Relaxed surfaces of Hf3P (Cmcm)

Miller indices refer to the conventional cell with roughly a = 3.5 Å, b = 10.4 Å, c = 8.4 Å. A slab's termination, or an adsorbate's site, needn't be the most stable one. Unless it was free, the lattice is the bulk crystal's, which may come from another functional.

A (010) slab (18 Hf and 6 P atoms), relaxed in r2SCAN:
24
Lattice="3.5021 0 0 0 8.4268 0 0 0 29.2262" pbc="T T F"
Hf 0 2.107 7.627
Hf 1.751 4.555 8.244
Hf 1.751 8.085 8.244
P 0 6.32 9.306
P 1.751 2.107 9.616
Hf 0 0.373 10.581
Hf 0 3.841 10.581
Hf 1.751 6.32 11.392
Hf 1.751 2.107 12.681
Hf 0 4.583 13.451
Hf 0 8.057 13.451
P 1.751 6.32 14.425
P 0 2.107 14.802
Hf 1.751 0.37 15.775
Hf 1.751 3.844 15.775
Hf 0 6.32 16.545
Hf 0 2.107 17.834
Hf 1.751 4.586 18.645
Hf 1.751 8.054 18.645
P 0 6.32 19.61
P 1.751 2.107 19.92
Hf 0 0.342 20.982
Hf 0 3.872 20.982
Hf 1.751 6.32 21.599

A (130) slab (30 Hf and 10 P atoms), relaxed in r2SCAN:
40
Lattice="7.38 0 0 0 8.4268 0 0 0 26.3433" pbc="T T F"
P 5.312 2.107 7.531
Hf 3.165 0.516 8.006
Hf 3.165 3.697 8.006
Hf 0.52 2.107 8.108
P 3.917 6.32 8.259
Hf 6.087 4.683 8.544
Hf 6.087 7.957 8.544
Hf 1.337 6.32 8.829
P 2.798 2.107 10.008
Hf 5.51 2.107 10.215
Hf 0.868 0.38 10.523
Hf 0.868 3.834 10.523
Hf 3.831 4.686 10.754
Hf 3.831 7.954 10.754
Hf 6.574 6.32 11.238
P 1.876 6.32 11.45
P 0.349 2.107 12.452
Hf 3.086 2.107 12.716
Hf 5.756 0.384 12.953
Hf 5.756 3.829 12.953
Hf 1.329 4.598 13.391
Hf 1.329 8.043 13.391
Hf 3.999 6.32 13.627
P 6.736 6.32 13.891
P 5.209 2.107 14.894
Hf 0.511 2.107 15.105
Hf 3.254 0.473 15.59
Hf 3.254 3.741 15.59
Hf 6.217 4.593 15.82
Hf 6.217 8.047 15.82
Hf 1.575 6.32 16.128
P 4.287 6.32 16.335
Hf 5.748 2.107 17.515
Hf 0.998 0.47 17.8
Hf 0.998 3.744 17.8
P 3.168 2.107 18.084
Hf 6.564 6.32 18.235
Hf 3.92 4.729 18.337
Hf 3.92 7.911 18.337
P 1.772 6.32 18.812

A (023) slab (30 Hf and 10 P atoms), relaxed in r2SCAN:
40
Lattice="3.5021 0 0 1.751 17.6871 0 0 0 26.2969" pbc="T T F"
P 3.502 5.755 7.692
Hf 1.751 0.939 7.895
Hf 3.502 10.155 7.944
Hf 3.502 15.524 8.063
Hf 1.751 12.605 8.435
Hf 1.751 4.001 8.451
Hf 1.751 7.512 8.587
P 1.751 17.216 9.154
P 1.751 10.257 9.906
Hf 3.502 2.077 10.283
Hf 3.502 5.644 10.382
Hf 1.751 14.751 10.44
Hf 3.502 12.08 10.914
Hf 3.502 8.603 10.991
Hf 3.502 17.157 11.038
P 1.751 3.917 11.315
P 3.502 14.744 12.476
Hf 1.751 6.743 12.765
Hf 1.751 10.27 12.771
Hf 1.751 1.629 12.955
Hf 3.502 4.013 13.341
Hf 1.751 13.06 13.525
Hf 1.751 16.587 13.532
P 3.502 8.586 13.821
P 3.502 1.725 14.982
Hf 3.502 6.173 15.259
Hf 3.502 14.727 15.306
Hf 3.502 11.25 15.382
Hf 1.751 -0.001 15.914
Hf 1.751 8.578 15.857
Hf 1.751 3.565 16.013
P 1.751 13.073 16.391
P 1.751 6.114 17.143
Hf 1.751 15.817 17.71
Hf 3.502 1.641 17.846
Hf 1.751 10.725 17.862
Hf 3.502 7.805 18.234
Hf 3.502 4.704 18.402
Hf 3.502 13.174 18.353
P 3.502 17.575 18.604

A (001) slab (12 Hf and 4 P atoms), relaxed in r2SCAN with the first 5 atoms held:
16
Lattice="3.5021 0 0 1.751 5.1836 0 0 0 30.1146" pbc="T T F"
Hf 1.751 3.757 12.449
Hf 1.751 0.662 14.188
P 3.502 2.784 14.188
Hf 1.751 3.757 15.927
Hf 3.502 1.426 16.662
Hf 1.751 3.687 7.554
Hf 3.502 1.394 8.279
Hf 3.502 4.509 9.943
P 1.751 2.41 9.976
Hf 3.502 1.432 11.704
P 1.751 2.413 18.399
Hf 3.502 4.506 18.415
Hf 3.502 1.4 20.099
Hf 1.751 3.732 20.919
Hf 1.751 0.82 22.449
P 3.502 2.731 22.576

A (021) slab (18 Hf and 6 P atoms), relaxed in r2SCAN:
24
Lattice="3.5021 0 0 1.751 9.8934 0 0 0 26.6452" pbc="T T F"
Hf 1.751 7.62 7.504
Hf 3.502 2.891 7.744
P 1.751 4.89 7.729
Hf 1.751 0.324 8.432
Hf 3.502 6.028 9.398
P 3.502 1.494 10.124
Hf 1.751 3.473 10.111
Hf 1.751 8.549 10.298
Hf 1.751 0.545 11.893
Hf 1.751 5.611 12.137
P 3.502 7.609 12.066
Hf 3.502 3.093 12.805
Hf 1.751 8.741 13.84
Hf 3.502 6.222 14.508
P 1.751 4.225 14.58
Hf 1.751 1.395 14.752
Hf 3.502 3.285 16.347
P 3.502 0.446 16.521
Hf 3.502 8.36 16.534
Hf 1.751 5.806 17.247
Hf 1.751 1.617 18.213
P 3.502 6.943 18.916
Hf 1.751 8.942 18.901
Hf 3.502 4.213 19.141

A (011) slab (24 Hf and 8 P atoms), relaxed in r2SCAN:
32
Lattice="3.5021 0 0 0 13.3599 0 0 0 28.3211" pbc="T T F"
P 0 4.572 7.746
Hf 1.751 2.731 8.298
Hf 0 8.83 8.769
Hf 1.751 6.153 8.907
Hf 1.751 11.12 9.641
Hf 0 0.572 9.742
Hf 0 4.033 10.409
P 1.751 8.576 10.724
P 1.751 2.159 10.983
Hf 0 6.762 11.53
Hf 0 10.218 12.013
Hf 1.751 12.901 12.023
Hf 0 1.844 12.959
Hf 1.751 4.591 13.012
Hf 1.751 8.1 13.554
P 0 12.563 14.009
P 0 6.256 14.312
Hf 1.751 10.719 14.767
Hf 1.751 0.868 15.309
Hf 0 3.615 15.362
Hf 1.751 5.918 16.298
Hf 0 8.601 16.308
Hf 0 12.057 16.791
P 1.751 3.3 17.338
P 1.751 10.243 17.597
Hf 0 1.426 17.912
Hf 0 4.887 18.579
Hf 1.751 7.699 18.68
Hf 1.751 12.666 19.414
Hf 0 9.989 19.552
Hf 1.751 2.728 20.023
P 0 0.887 20.575

A (112) slab (24 Hf and 8 P atoms), relaxed in r2SCAN:
32
Lattice="5.4713 0 0 2.2416 10.7258 0 0 0 24.0266" pbc="T T F"
P 2.699 4.5 7.495
Hf 4.067 6.68 7.575
Hf 3.01 1.918 7.947
Hf 5.45 9.452 8.114
Hf 0.295 0.733 8.21
Hf 5.567 3.811 8.302
P 2.861 8.837 8.612
Hf 6.773 6.621 8.698
P 1.522 2.371 10.091
Hf 3.012 4.579 10.124
Hf 4.288 7.406 10.548
Hf 4.125 10.534 10.592
Hf 6.839 9.354 10.813
Hf 4.425 1.753 10.862
Hf 5.71 4.582 11.295
P 1.716 6.782 11.317
P 0.393 0.301 12.71
Hf 1.87 2.501 12.732
Hf 3.155 5.33 13.165
Hf 2.983 8.455 13.214
Hf 5.697 7.275 13.434
Hf 5.534 10.403 13.479
Hf 4.568 2.504 13.902
P 6.058 4.712 13.936
Hf 0.807 0.462 15.328
P 6.961 8.972 15.414
Hf 2.013 3.272 15.724
Hf 1.813 6.35 15.817
Hf 4.372 8.356 15.913
Hf 4.57 5.165 16.079
Hf 3.513 0.403 16.451
P 4.882 2.583 16.532

A (131) slab (30 Hf and 10 P atoms), relaxed in r2SCAN:
40
Lattice="7.38 0 0 2.4928 8.7784 0 0 0 26.1879" pbc="T T F"
Hf 6.1 2.763 7.777
P 3.997 4.436 8.025
P 5.407 8.491 8.244
Hf 3.23 6.936 8.267
Hf 1.384 4.185 8.384
Hf 6.174 5.878 8.534
Hf 7.996 8.515 8.77
Hf 0.884 1.262 9.172
Hf 3.739 2.054 9.575
Hf 6.593 3.506 10.65
P 2.849 7.912 10.643
Hf 3.82 5.246 10.711
Hf 8.291 6.133 10.665
P 1.882 3.443 10.866
Hf 5.583 7.861 10.868
Hf 5.749 0.673 11.588
Hf 1.303 1.237 12.201
Hf 3.977 2.855 12.939
Hf 5.788 5.419 12.974
P 7.734 7.241 12.978
P 6.731 2.734 13.209
Hf 1.297 4.556 13.214
Hf 3.108 7.12 13.249
Hf 5.782 8.738 13.987
Hf 6.223 0.524 14.6
Hf 1.501 2.114 15.32
P 5.202 6.532 15.322
P 4.236 2.063 15.545
Hf 6.174 3.842 15.523
Hf 3.265 4.729 15.477
Hf 7.872 6.469 15.538
Hf 3.346 7.921 16.612
Hf 6.201 8.713 17.016
Hf 6.469 1.46 17.418
Hf 8.291 4.097 17.654
Hf 5.701 5.791 17.804
P 1.678 1.484 17.944
Hf 3.855 3.039 17.92
P 3.088 5.539 18.163
Hf 8.365 7.212 18.411

A (041) slab (30 Hf and 10 P atoms), relaxed in r2SCAN:
40
Lattice="3.5021 0 0 1.751 17.6327 0 0 0 26.9209" pbc="T T F"
Hf 1.751 17.578 7.602
P 3.502 2.829 8.243
Hf 1.751 4.72 8.417
Hf 1.751 14.363 8.462
Hf 3.502 11.785 8.603
Hf 3.502 7.422 8.699
P 3.502 16.3 9.088
Hf 1.751 1.4 9.507
Hf 1.751 9.632 9.95
P 1.751 12.399 10.496
Hf 3.502 14.323 10.948
Hf 3.502 3.745 10.959
Hf 1.751 6.348 10.959
Hf 1.751 16.927 11.039
P 3.502 8.297 11.434
Hf 3.502 11.06 11.969
Hf 1.751 1.585 12.462
P 1.751 4.357 12.994
Hf 3.502 6.301 13.422
Hf 1.751 8.883 13.441
Hf 1.751 13.321 13.479
Hf 3.502 15.904 13.499
P 3.502 0.214 13.927
Hf 3.502 2.986 14.459
Hf 3.502 11.144 14.952
P 3.502 13.907 15.486
Hf 1.751 5.277 15.881
Hf 1.751 0.826 15.962
Hf 3.502 7.881 15.973
Hf 1.751 15.857 15.961
P 1.751 9.806 16.425
Hf 1.751 12.572 16.971
Hf 3.502 3.172 17.414
P 3.502 5.904 17.833
Hf 3.502 14.783 18.222
Hf 3.502 10.419 18.318
Hf 1.751 7.842 18.459
Hf 1.751 17.484 18.504
P 1.751 1.742 18.678
Hf 1.751 4.626 19.319

A (113) slab (30 Hf and 10 P atoms), relaxed in r2SCAN:
40
Lattice="5.4713 0 0 -2.1089 13.0417 0 0 0 24.9211" pbc="T T F"
Hf 4.266 0.313 7.838
Hf 3.512 10.446 7.852
P -0.507 12.679 8.143
Hf 1.361 2.229 8.231
Hf 4.113 3.435 8.178
P 3.882 6.05 8.223
Hf -0.156 8.239 8.566
Hf 1.201 5.25 8.881
Hf 1.008 10.893 9.534
Hf 2.545 7.959 9.68
P -1.452 10.038 10.3
Hf 2.932 0.834 10.418
P 2.61 3.451 10.36
Hf -1.942 12.644 10.423
Hf 4.145 5.569 10.793
Hf 0.029 2.671 10.994
Hf 0 8.222 11.662
Hf 1.384 5.345 11.951
P 2.89 7.496 12.323
Hf 2.473 10.126 12.452
Hf -0.232 11.273 12.469
P 1.46 0.861 12.598
Hf 2.967 3.012 12.97
Hf 4.351 0.136 13.259
Hf 4.322 5.686 13.927
Hf 0.206 2.788 14.128
Hf 1.418 7.523 14.503
Hf -1.287 8.755 14.498
P 1.74 4.906 14.561
P -1.778 11.361 14.621
Hf 1.806 0.398 15.241
Hf 1.234 10.507 15.388
Hf 3.15 3.107 16.04
Hf 4.507 0.119 16.355
P 0.468 2.308 16.698
Hf 0.237 4.923 16.743
Hf 2.989 6.129 16.69
P 2.748 8.721 16.778
Hf 0.085 8.045 17.083
Hf -1.271 10.954 17.069
